Relaxed point defects in SiTa4B5 (Cmcm)

Each is one defect in a periodic cell, named by the atoms that it adds and removes. Nearby atoms may have rearranged, and its site needn't be the most stable one. Unless it was free, the lattice is the bulk crystal's, which may come from another functional.

Ti in place of one Ta atom (B90Si18Ta71Ti), relaxed in r2SCAN:
180
Lattice="0 0 9.4239 -9.8286 0 0 24.5716 -20.7697 0" pbc="T T T"
B 14.743 -20.232 0.785
B 18.019 -20.231 0.785
B 21.296 -20.231 0.785
Ta 11.467 -17.697 0.785
Ta 14.743 -17.697 0.785
Ta 18.019 -17.697 0.785
B 9.829 -15.994 0.785
B 13.105 -15.994 0.785
B 16.381 -15.994 0.785
B 9.829 -14.192 0.785
B 13.105 -14.193 0.785
B 16.381 -14.193 0.785
Ta 4.914 -12.437 0.785
Ta 8.19 -12.435 0.785
Ta 11.467 -12.435 0.785
Si 4.914 -9.74 0.785
Si 8.192 -9.735 0.785
Si 11.466 -9.735 0.785
B 1.625 -7.456 0.785
B 4.914 -7.473 0.785
B 8.203 -7.456 0.785
Ti 0 -5.675 0.785
Ta 3.276 -5.673 0.785
Ta 6.552 -5.673 0.785
B -4.914 -3.799 0.785
B -1.625 -3.819 0.785
B 1.625 -3.819 0.785
Ta -8.19 -1.262 0.785
Ta -4.914 -1.261 0.785
Ta -1.639 -1.262 0.785
B -1.624 -6.57 2.345
B 1.624 -6.57 2.345
B -1.625 -4.782 2.346
B 1.625 -4.782 2.346
Ta 16.381 -19.512 2.356
Ta 19.657 -19.512 2.356
Ta 22.934 -19.512 2.356
B 13.105 -16.973 2.356
B 16.381 -16.973 2.356
B 19.657 -16.973 2.356
Ta 8.191 -15.098 2.356
Ta 11.467 -15.098 2.356
Ta 14.743 -15.099 2.356
B 6.552 -13.298 2.356
B 9.829 -13.297 2.356
B 13.105 -13.298 2.356
Si 3.276 -11.024 2.355
Si 6.553 -11.024 2.355
Si 9.829 -11.022 2.356
Ta 3.276 -8.331 2.356
Ta 6.553 -8.331 2.356
Ta 9.829 -8.327 2.354
B 4.914 -6.577 2.357
B 4.914 -4.775 2.356
Ta -3.275 -3.075 2.355
Ta 0 -3.077 2.353
Ta 3.275 -3.075 2.355
B -6.553 -0.541 2.356
B -3.276 -0.541 2.356
B 0 -0.541 2.356
B 14.743 -20.231 3.926
B 18.019 -20.232 3.926
B 21.296 -20.232 3.926
Ta 11.467 -17.697 3.927
Ta 14.743 -17.697 3.926
Ta 18.019 -17.697 3.927
B 9.829 -15.994 3.927
B 13.105 -15.995 3.927
B 16.381 -15.995 3.927
B 9.829 -14.192 3.927
B 13.105 -14.193 3.927
B 16.381 -14.193 3.927
Ta 4.914 -12.436 3.926
Ta 8.191 -12.436 3.926
Ta 11.467 -12.436 3.926
Si 4.914 -9.739 3.924
Si 8.191 -9.739 3.926
Si 11.466 -9.739 3.926
B 1.638 -7.467 3.923
B 4.914 -7.47 3.927
B 8.191 -7.467 3.923
Ta 0 -5.671 3.926
Ta 3.276 -5.671 3.925
Ta 6.553 -5.671 3.925
B -4.914 -3.798 3.926
B -1.638 -3.802 3.922
B 1.638 -3.802 3.922
Ta -8.191 -1.261 3.926
Ta -4.914 -1.261 3.926
Ta -1.638 -1.261 3.926
Ta 16.381 -19.512 5.497
Ta 19.657 -19.513 5.497
Ta 22.933 -19.512 5.497
B 13.105 -16.973 5.497
B 16.381 -16.973 5.497
B 19.657 -16.972 5.497
Ta 8.19 -15.099 5.497
Ta 11.467 -15.099 5.497
Ta 14.743 -15.098 5.497
B 6.552 -13.298 5.497
B 9.829 -13.298 5.497
B 13.105 -13.298 5.497
Si 3.276 -11.025 5.497
Si 6.553 -11.025 5.497
Si 9.829 -11.025 5.497
Ta 3.276 -8.331 5.497
Ta 6.553 -8.331 5.497
Ta 9.829 -8.331 5.497
B -1.639 -6.577 5.497
B 1.639 -6.577 5.497
B 4.914 -6.575 5.497
B -1.639 -4.775 5.497
B 1.639 -4.775 5.497
B 4.914 -4.776 5.497
Ta -3.276 -3.074 5.497
Ta 0 -3.073 5.497
Ta 3.276 -3.074 5.497
B -6.553 -0.541 5.497
B -3.276 -0.541 5.497
B 0 -0.541 5.497
B 14.743 -20.231 7.068
B 18.019 -20.232 7.068
B 21.296 -20.232 7.068
Ta 11.467 -17.697 7.068
Ta 14.743 -17.697 7.068
Ta 18.019 -17.697 7.068
B 9.829 -15.994 7.068
B 13.105 -15.995 7.068
B 16.381 -15.995 7.068
B 9.829 -14.192 7.068
B 13.105 -14.193 7.068
B 16.381 -14.193 7.068
Ta 4.914 -12.436 7.068
Ta 8.191 -12.436 7.068
Ta 11.467 -12.436 7.068
Si 4.914 -9.739 7.07
Si 8.191 -9.739 7.069
Si 11.466 -9.739 7.069
B 1.638 -7.467 7.072
B 4.914 -7.47 7.067
B 8.191 -7.467 7.072
Ta 0 -5.671 7.069
Ta 3.276 -5.671 7.069
Ta 6.553 -5.671 7.069
B -4.914 -3.798 7.069
B -1.638 -3.802 7.072
B 1.638 -3.802 7.072
Ta -8.191 -1.261 7.068
Ta -4.914 -1.261 7.069
Ta -1.638 -1.261 7.068
Ta 16.381 -19.512 8.638
Ta 19.657 -19.512 8.639
Ta 22.934 -19.512 8.638
B 13.105 -16.973 8.639
B 16.381 -16.973 8.639
B 19.657 -16.973 8.639
Ta 8.191 -15.098 8.639
Ta 11.467 -15.098 8.639
Ta 14.743 -15.099 8.638
B 6.552 -13.298 8.639
B 9.829 -13.297 8.639
B 13.105 -13.298 8.639
Si 3.276 -11.024 8.639
Si 6.553 -11.024 8.639
Si 9.829 -11.022 8.639
Ta 3.276 -8.331 8.638
Ta 6.553 -8.331 8.638
Ta 9.829 -8.327 8.64
B -1.624 -6.57 8.65
B 1.624 -6.57 8.65
B 4.914 -6.577 8.638
B -1.625 -4.782 8.649
B 1.625 -4.782 8.649
B 4.914 -4.775 8.639
Ta -3.275 -3.075 8.639
Ta 0 -3.077 8.642
Ta 3.275 -3.075 8.639
B -6.553 -0.541 8.639
B -3.276 -0.541 8.639
B 0 -0.541 8.639
